Relaxed structures: Fm-3m MgO(100) on R-3m KSmS2(10-14)

4 cells of MgO(100) on 1 of KSmS2(10-14), with [001] along [1-210]; the film is strained by +3.9% and −1.7% in the plane and −0.3% along its normal. The learned potential PET-MAD placed the film on the substrate, for up to three pairs of terminations. DFT then relaxed up to 6 Å on each side of the interface, with the rest of the substrate held and the rest of the film rigid, and the same atoms of each slab alone.

The interface (7 K, 36 Mg, 36 O, 14 S and 7 Sm atoms), relaxed in r2SCAN+rVV10:
100
Lattice="4.1143 0 0 0 8.6984 0 0 0 51.2" pbc="T T F"
K 0.004 5.795 6.815
S 2.059 8.332 6.792
S 2.057 3.274 7.139
Sm 0 1.358 7.164
S 4.114 1.486 9.796
Sm 2.057 3.388 9.879
K 2.057 7.685 9.869
S 4.113 5.24 10.06
S 2.057 3.343 12.643
K 0 0.914 12.808
Sm 0 5.263 12.808
S 2.057 7.184 12.974
S 0 5.289 15.627
K 2.057 2.86 15.793
Sm 2.057 7.209 15.793
S 0 0.431 15.959
S 2.057 7.235 18.612
Sm 0 0.457 18.778
K 0 4.806 18.778
S 2.057 2.377 18.944
S 4.114 0.503 21.596
K 2.057 6.798 21.739
Sm 2.057 2.4 21.775
S 4.114 4.354 21.87
S 2.056 2.532 24.548
Sm 4.114 4.512 24.57
K 0.001 0.124 24.792
S 2.054 6.309 24.808
Mg 2.035 6.144 27.624
Mg 2.035 1.812 27.726
O 4.092 1.788 27.745
O 4.092 6.107 27.739
O 2.034 8.342 27.734
O 2.033 3.962 27.763
Mg 4.09 3.948 27.909
Mg 4.091 8.302 27.869
O 2.034 1.795 29.86
Mg 4.091 1.785 29.87
Mg 2.034 3.983 29.88
O 4.091 3.963 29.899
O 2.034 6.148 29.852
Mg 4.091 6.14 29.853
Mg 2.034 8.31 29.862
O 4.091 8.313 29.877
Mg 2.034 1.794 31.955
O 4.091 1.792 31.958
O 2.034 3.972 31.961
Mg 4.091 3.971 31.971
Mg 2.034 6.148 31.952
O 4.091 6.146 31.955
O 2.034 8.319 31.955
Mg 4.091 8.316 31.965
O 2.034 1.796 34.049
Mg 4.091 1.796 34.049
Mg 2.034 3.971 34.049
O 4.091 3.971 34.049
O 2.034 6.145 34.049
Mg 4.091 6.145 34.049
Mg 2.034 8.32 34.049
O 4.091 8.32 34.049
Mg 2.034 1.796 36.135
O 4.091 1.796 36.135
O 2.034 3.971 36.135
Mg 4.091 3.971 36.135
Mg 2.034 6.145 36.135
O 4.091 6.145 36.135
O 2.034 8.32 36.135
Mg 4.091 8.32 36.135
O 2.034 1.796 38.221
Mg 4.091 1.796 38.221
Mg 2.034 3.971 38.221
O 4.091 3.971 38.221
O 2.034 6.145 38.221
Mg 4.091 6.145 38.221
Mg 2.034 8.32 38.221
O 4.091 8.32 38.221
Mg 2.033 1.795 40.31
O 4.09 1.794 40.293
O 2.033 3.969 40.293
Mg 4.09 3.97 40.31
Mg 2.033 6.144 40.31
O 4.09 6.144 40.293
O 2.033 8.318 40.293
Mg 4.09 8.319 40.31
O 2.032 1.793 42.376
Mg 4.089 1.796 42.395
Mg 2.032 3.971 42.395
O 4.089 3.967 42.376
O 2.032 6.142 42.376
Mg 4.089 6.146 42.395
Mg 2.032 8.32 42.395
O 4.089 8.316 42.376
Mg 2.033 1.793 44.471
O 4.09 1.792 44.491
O 2.033 3.967 44.491
Mg 4.09 3.968 44.471
Mg 2.033 6.143 44.471
O 4.09 6.142 44.491
O 2.033 8.316 44.491
Mg 4.09 8.317 44.471

The strained slab of Fm-3m MgO(100) alone (36 Mg and 36 O atoms), relaxed in r2SCAN+rVV10:
72
Lattice="4.1143 0 0 0 8.6984 0 0 0 30.24" pbc="T T F"
O 4.092 1.855 6.742
O 2.035 4.029 6.742
O 4.092 6.204 6.742
O 2.035 8.378 6.742
Mg 2.035 1.855 6.784
Mg 4.092 4.029 6.784
Mg 2.035 6.204 6.784
Mg 4.092 8.378 6.784
O 2.035 1.855 8.858
Mg 4.092 1.855 8.851
Mg 2.035 4.029 8.851
O 4.092 4.029 8.858
O 2.035 6.204 8.858
Mg 4.092 6.204 8.851
Mg 2.035 8.378 8.851
O 4.092 8.378 8.858
Mg 2.035 1.855 10.945
O 4.092 1.855 10.944
O 2.035 4.029 10.944
Mg 4.092 4.029 10.945
Mg 2.035 6.204 10.945
O 4.092 6.204 10.944
O 2.035 8.379 10.944
Mg 4.092 8.379 10.945
O 2.035 1.855 13.034
Mg 4.092 1.855 13.034
Mg 2.035 4.029 13.034
O 4.092 4.029 13.034
O 2.035 6.204 13.034
Mg 4.092 6.204 13.034
Mg 2.035 8.379 13.034
O 4.092 8.379 13.034
Mg 2.035 1.855 15.12
O 4.092 1.855 15.12
O 2.035 4.029 15.12
Mg 4.092 4.029 15.12
Mg 2.035 6.204 15.12
O 4.092 6.204 15.12
O 2.035 8.379 15.12
Mg 4.092 8.379 15.12
O 2.035 1.855 17.206
Mg 4.092 1.855 17.206
Mg 2.035 4.029 17.206
O 4.092 4.029 17.206
O 2.035 6.204 17.206
Mg 4.092 6.204 17.206
Mg 2.035 8.379 17.206
O 4.092 8.379 17.206
Mg 2.034 1.854 19.295
O 4.091 1.853 19.278
O 2.034 4.028 19.278
Mg 4.091 4.028 19.295
Mg 2.034 6.203 19.295
O 4.091 6.202 19.278
O 2.034 8.377 19.278
Mg 4.091 8.378 19.295
O 2.033 1.851 21.361
Mg 4.09 1.855 21.38
Mg 2.033 4.03 21.38
O 4.09 4.026 21.361
O 2.033 6.201 21.361
Mg 4.09 6.205 21.38
Mg 2.033 8.379 21.38
O 4.09 8.375 21.361
Mg 2.034 1.852 23.456
O 4.091 1.851 23.476
O 2.034 4.026 23.476
Mg 4.091 4.027 23.456
Mg 2.034 6.201 23.456
O 4.091 6.2 23.476
O 2.034 8.375 23.476
Mg 4.091 8.376 23.456
